Relaxed crystal structures

Hg3TeSe2 (Imm2), relaxed in r2SCAN:
{"group": "Imm2", "cell": {"a": 4.463, "b": 13.393, "c": 6.304}, "sites": [["Te", "2a", 0, 0, 0], ["Se", "4d", 0, 0.3315, 0.0021], ["Hg", "2b", 0, 0.5, 0.7725], ["Hg", "4d", 0, 0.1728, 0.742]]}

Cd3TeSe2 (Imm2), relaxed in r2SCAN:
{"group": "Imm2", "cell": {"a": 4.44, "b": 13.315, "c": 6.25}, "sites": [["Te", "2a", 0, 0, 0], ["Se", "4d", 0, 0.3314, 0.0039], ["Cd", "2b", 0, 0.5, 0.7752], ["Cd", "4d", 0, 0.1745, 0.7417]]}
